Relaxed structures from a DFT study of C on Al's site next to a vacancy of Al in Al2O3 (R-3c)

They can include metastable forms, forms that only their symmetry keeps from distorting, and reference structures, such as a clean host or a free molecule. Many lattices were held, and may come from another functional. Learned potentials proposed many of the starting structures, and made any amorphous part.

A supercell with the defect (74 Al, 1 C and 114 O atoms, charge +2, net moment 4 μB), relaxed in HSE06:
189
Lattice="4.7596 10.9917 -4.3321 7.1393 -9.6178 -4.3321 -11.8989 -1.374 -4.3321" pbc="T T T"
Al 0.016 0.007 -11.064
Al -2.398 1.386 -10.651
Al 0.016 -2.751 -10.592
Al 2.393 1.368 -10.593
O -3.1 -5.391 -9.754
O -3.114 -2.853 -9.769
O 1.473 -0.004 -9.753
O -0.719 1.272 -9.769
O 4.05 1.263 -9.79
O -3.113 2.854 -9.771
O 1.657 2.864 -9.759
O -0.921 4.133 -9.754
O -3.107 5.387 -9.751
O -0.922 -4.123 -9.743
O 1.66 -2.867 -9.748
O -0.705 -1.286 -9.742
O 4.043 -1.282 -9.723
O -3.155 0.04 -9.556
O 6.224 0.002 -9.618
O 8.787 1.252 -9.613
Al -4.766 -5.506 -8.934
Al 0.022 -5.469 -8.893
Al -2.314 -1.473 -8.862
Al 2.373 -1.391 -8.902
Al 7.164 -1.424 -8.928
Al 0.002 2.745 -8.918
Al -4.767 2.757 -8.925
Al 4.708 2.755 -8.89
Al -2.412 6.865 -8.897
Al 7.142 1.374 -8.597
Al 0.022 0.011 -8.452
Al -4.741 -8.242 -8.431
Al -2.372 -4.163 -8.43
Al 2.392 -4.144 -8.41
Al 4.74 -0.046 -8.371
Al 9.574 0.003 -8.368
Al -4.783 0.064 -8.409
Al -2.369 4.122 -8.432
Al 2.375 4.127 -8.414
Al -4.75 8.267 -8.412
O -6.409 -2.634 -7.653
O -1.664 -0.103 -7.665
O 5.501 1.468 -7.655
O 8.082 2.738 -7.661
O -3.811 -9.618 -7.587
O -1.625 -8.354 -7.577
O -6.403 -8.34 -7.601
O -4.023 -6.757 -7.592
O -6.209 -5.49 -7.587
O -1.445 -5.515 -7.583
O 3.276 -5.547 -7.569
O 5.479 -4.26 -7.586
O -4.023 -4.245 -7.594
O 0.727 -4.247 -7.571
O -1.671 -2.662 -7.564
O 3.105 -2.65 -7.579
O 7.882 -2.649 -7.6
O -3.861 -1.371 -7.582
O 0.914 -1.376 -7.584
O 10.454 -1.385 -7.577
O 3.099 -0.12 -7.58
O 7.868 -0.112 -7.643
O -4.034 1.516 -7.55
O 0.738 1.488 -7.595
O -1.46 2.746 -7.588
O 3.305 2.744 -7.597
O -6.216 2.793 -7.579
O -4.017 4.039 -7.59
O 0.727 4.014 -7.588
O -6.403 5.618 -7.583
O -1.646 5.624 -7.591
O 3.098 5.626 -7.582
O -3.821 6.889 -7.577
O 0.907 6.89 -7.584
O -6.397 8.14 -7.58
O -1.615 8.167 -7.552
O -3.971 9.736 -7.576
O 0.742 -6.806 -7.544
O 5.682 -1.392 -7.533
O -6.417 -0.12 -7.512
O 10.266 1.488 -7.533
O 5.49 4.014 -7.532
Al -4.745 -2.769 -6.825
Al -7.156 1.408 -6.821
Al 2.394 1.387 -6.753
Al -7.136 -6.861 -6.742
Al -2.379 -6.875 -6.728
Al 4.756 -2.771 -6.737
Al 9.533 -2.76 -6.747
Al -0.006 -2.746 -6.73
Al -2.377 1.36 -6.745
Al -4.756 5.521 -6.737
Al 0.002 5.49 -6.739
Al 4.749 5.489 -6.725
Al 2.339 -6.896 -6.628
Al -2.341 9.589 -6.63
Al -4.753 -5.513 -6.284
Al 4.743 -5.513 -6.277
Al 2.363 -1.381 -6.263
Al 7.161 -1.373 -6.331
Al -7.231 -1.339 -6.279
Al -9.54 2.743 -6.286
Al 0.01 2.748 -6.273
Al 4.894 2.702 -6.252
Al -4.699 2.825 -6.308
Al 2.389 6.88 -6.266
Al 7.136 6.871 -6.258
Al -0.013 -5.486 -6.238
Al -2.418 -1.354 -6.206
Al -2.376 6.847 -6.243
O 3.831 -6.885 -5.457
O -5.598 -1.685 -5.469
O -3.004 0.143 -5.467
O -5.789 1.569 -5.453
O 1.646 8.365 -5.458
O 6.429 -8.133 -5.412
O -0.932 -6.855 -5.405
O -3.122 -5.593 -5.419
O 1.633 -5.608 -5.389
O 6.406 -5.618 -5.434
O -5.524 -3.972 -5.427
O -0.746 -4.001 -5.409
O 4.025 -4.022 -5.419
O 6.226 -2.752 -5.432
O -8.059 -2.744 -5.427
O -3.34 -2.729 -5.387
O 1.442 -2.748 -5.415
O -10.232 -1.48 -5.413
O -0.733 -1.48 -5.429
O 4.004 -1.501 -5.417
O -7.844 0.13 -5.377
O 1.662 0.114 -5.413
O -10.425 1.376 -5.417
O -0.877 1.377 -5.431
O 3.869 1.362 -5.428
O -7.827 2.645 -5.411
O -3.117 2.631 -5.397
O 1.667 2.637 -5.427
O -5.481 4.244 -5.41
O -0.726 4.226 -5.421
O 4.045 4.226 -5.417
O -3.297 5.481 -5.41
O 1.459 5.501 -5.427
O 6.221 5.512 -5.415
O -0.731 6.742 -5.412
O 4.03 6.768 -5.413
O 6.421 8.363 -5.415
O 3.852 9.63 -5.392
O 1.656 -8.142 -5.274
O 6.396 2.63 -5.277
O 6.404 0.006 -5.247
Al 4.791 -8.205 -4.592
Al -2.387 -4.116 -4.569
Al 2.365 -4.109 -4.571
Al -9.516 0.004 -4.564
Al 0.008 -0.007 -4.584
Al 4.65 -0.025 -4.552
Al -2.376 4.096 -4.568
Al 2.397 4.13 -4.608
Al 4.78 8.243 -4.571
Al -2.365 1.31 -4.191
Al -4.769 -2.784 -4.109
Al 4.749 -2.775 -4.12
Al -0.023 -2.744 -4.081
Al -7.168 1.403 -4.105
Al 2.345 1.392 -4.112
Al -0.003 5.47 -4.098
Al 4.762 5.507 -4.102
Al 2.359 -6.835 -4.031
O 3.107 -2.855 -3.254
O -4.119 -1.119 -3.264
O -6.052 -0.011 -3.288
C -4.76 -0.002 -3.27
O -4.127 1.111 -3.252
O 0.719 1.258 -3.251
O -1.68 2.81 -3.267
O 3.102 2.855 -3.256
O 0.92 4.109 -3.259
O 3.114 -5.369 -3.249
O 0.911 -4.115 -3.245
O -1.688 -2.814 -3.247
O 0.714 -1.258 -3.247
O -1.493 0.004 -3.218
O 3.274 0.01 -3.244
O 3.111 5.374 -3.25
Al 2.354 -1.394 -2.403
Al -0.022 2.74 -2.423
Al -2.372 -1.325 -2.301
Al 0.013 0.008 -1.924

A supercell with the defect (74 Al, 1 C and 114 O atoms, charge +2, net moment 2 μB), relaxed in HSE06:
189
Lattice="4.7596 10.9917 -4.3321 7.1393 -9.6178 -4.3321 -11.8989 -1.374 -4.3321" pbc="T T T"
Al 0.022 0.006 -11.069
Al -2.391 1.39 -10.663
Al 0.015 -2.762 -10.596
Al 2.403 1.365 -10.609
O -3.117 -5.373 -9.758
O -3.113 -2.829 -9.76
O 1.471 -0.002 -9.751
O -0.729 1.27 -9.764
O 4.047 1.261 -9.788
O -3.112 2.849 -9.769
O 1.662 2.859 -9.766
O -0.92 4.13 -9.754
O -0.93 -4.116 -9.746
O 1.658 -2.876 -9.747
O -0.702 -1.28 -9.749
O 4.041 -1.28 -9.721
O -3.108 5.382 -9.742
O -3.203 0.043 -9.579
O 6.223 0.007 -9.607
O 8.785 1.265 -9.617
Al -4.775 -5.487 -8.941
Al 0.002 -5.488 -8.916
Al -2.302 -1.46 -8.884
Al 2.377 -1.396 -8.904
Al 7.159 -1.424 -8.89
Al 0.013 2.745 -8.934
Al 4.71 2.754 -8.924
Al -4.706 2.853 -8.862
Al -2.414 6.873 -8.893
Al 7.138 1.374 -8.596
Al 0.029 0.002 -8.452
Al -4.736 -8.235 -8.43
Al -2.378 -4.164 -8.444
Al 2.388 -4.146 -8.414
Al -4.803 -0.056 -8.41
Al 4.739 -0.038 -8.363
Al 9.568 0.004 -8.371
Al -2.349 4.147 -8.43
Al 2.369 4.135 -8.431
Al -4.746 8.263 -8.41
O -1.654 -0.114 -7.654
O 7.877 -0.094 -7.654
O 5.486 1.506 -7.661
O -6.219 2.73 -7.665
O -3.81 -9.614 -7.586
O -1.594 -8.358 -7.599
O -6.407 -8.34 -7.6
O -4.018 -6.756 -7.592
O 3.281 -5.554 -7.579
O -6.209 -5.49 -7.582
O -1.448 -5.505 -7.583
O 0.732 -4.252 -7.579
O 5.477 -4.255 -7.582
O -4.023 -4.24 -7.588
O -6.45 -2.66 -7.578
O -1.645 -2.668 -7.575
O 3.109 -2.652 -7.577
O 7.869 -2.634 -7.596
O 0.919 -1.38 -7.587
O 10.454 -1.381 -7.58
O -6.435 -0.132 -7.551
O 3.092 -0.117 -7.58
O -4.022 1.461 -7.583
O 0.72 1.487 -7.587
O 3.285 2.745 -7.6
O 8.062 2.746 -7.642
O -1.451 2.758 -7.594
O -3.999 4.004 -7.565
O 0.724 4.015 -7.592
O -6.405 5.599 -7.584
O -1.641 5.625 -7.584
O 3.095 5.629 -7.587
O -3.825 6.872 -7.571
O 0.908 6.889 -7.577
O -6.397 8.133 -7.579
O -3.973 9.73 -7.569
O 0.743 -6.792 -7.549
O -3.826 -1.378 -7.513
O 5.678 -1.377 -7.533
O 10.263 1.493 -7.533
O 5.477 4.022 -7.533
O -1.616 8.165 -7.545
Al -2.363 -6.887 -6.756
Al -4.78 -2.782 -6.821
Al 9.501 -2.744 -6.753
Al -2.37 1.395 -6.825
Al -7.136 -6.854 -6.748
Al 0.03 -2.763 -6.735
Al 4.771 -2.756 -6.725
Al -7.129 1.381 -6.745
Al 2.371 1.37 -6.742
Al -4.758 5.487 -6.73
Al 0.004 5.496 -6.728
Al 4.745 5.504 -6.732
Al 2.333 -6.89 -6.634
Al -2.336 9.593 -6.628
Al -4.745 -5.514 -6.286
Al -0.013 -5.49 -6.256
Al 4.746 -5.496 -6.266
Al -2.364 -1.473 -6.279
Al -7.236 -1.362 -6.308
Al 2.38 -1.38 -6.258
Al 7.111 -1.236 -6.252
Al 4.757 2.725 -6.319
Al -9.525 2.754 -6.273
Al 0.011 2.76 -6.284
Al 2.378 6.882 -6.261
Al 7.134 6.883 -6.26
Al -4.758 2.702 -6.206
Al -2.381 6.851 -6.239
O 3.832 -6.881 -5.459
O -5.604 -1.678 -5.452
O -2.881 0.114 -5.468
O -5.762 1.446 -5.468
O 1.641 8.37 -5.458
O 6.425 -8.129 -5.412
O -0.931 -6.856 -5.412
O -3.119 -5.597 -5.418
O 1.633 -5.603 -5.391
O 6.405 -5.611 -5.427
O -5.516 -3.982 -5.411
O -0.741 -4.002 -5.413
O 4.022 -4.019 -5.413
O -8.074 -2.749 -5.41
O -3.33 -2.738 -5.378
O 1.446 -2.745 -5.415
O 6.216 -2.734 -5.417
O -10.238 -1.476 -5.41
O -0.734 -1.487 -5.428
O 4.014 -1.493 -5.415
O -7.86 0.105 -5.397
O 1.648 0.109 -5.419
O -0.937 1.322 -5.427
O -10.436 1.378 -5.421
O 3.844 1.371 -5.439
O -3.106 2.591 -5.387
O 1.641 2.629 -5.422
O -7.893 2.671 -5.431
O -5.491 4.224 -5.429
O -0.735 4.212 -5.419
O 4.017 4.235 -5.437
O -3.302 5.474 -5.41
O 1.45 5.497 -5.427
O 6.225 5.527 -5.41
O -0.737 6.74 -5.405
O 4.027 6.772 -5.42
O 6.412 8.365 -5.416
O 3.848 9.636 -5.392
O 1.662 -8.133 -5.281
O 6.422 0.1 -5.277
O 6.301 2.744 -5.225
Al 4.79 -8.2 -4.596
Al -2.385 -4.124 -4.564
Al 2.37 -4.106 -4.571
Al -9.498 0.013 -4.568
Al 0.02 -0.028 -4.565
Al 4.756 -0.014 -4.594
Al -2.381 4.11 -4.569
Al 2.381 4.123 -4.586
Al 4.778 8.244 -4.57
Al -7.091 1.416 -4.191
Al -4.771 -2.79 -4.105
Al -0.025 -2.753 -4.08
Al 4.748 -2.754 -4.102
Al -2.344 1.381 -4.109
Al 2.374 1.381 -4.1
Al -0.002 5.487 -4.082
Al 4.738 5.508 -4.12
Al 2.35 -6.827 -4.035
O -4.104 -1.115 -3.289
O -6.038 -0.01 -3.252
C -4.758 -0.001 -3.27
O 3.27 -0.004 -3.258
O -4.111 1.112 -3.264
O 0.712 1.257 -3.259
O -1.661 2.834 -3.252
O 3.111 2.856 -3.256
O 0.92 4.116 -3.256
O 3.101 5.388 -3.263
O 3.111 -5.37 -3.245
O 0.909 -4.116 -3.248
O 3.096 -2.861 -3.25
O -1.687 -2.814 -3.244
O 0.704 -1.26 -3.245
O -1.506 0.011 -3.219
Al 2.357 -1.386 -2.405
Al 0.003 2.75 -2.407
Al -2.375 -1.328 -2.298
Al 0.018 0.012 -1.911
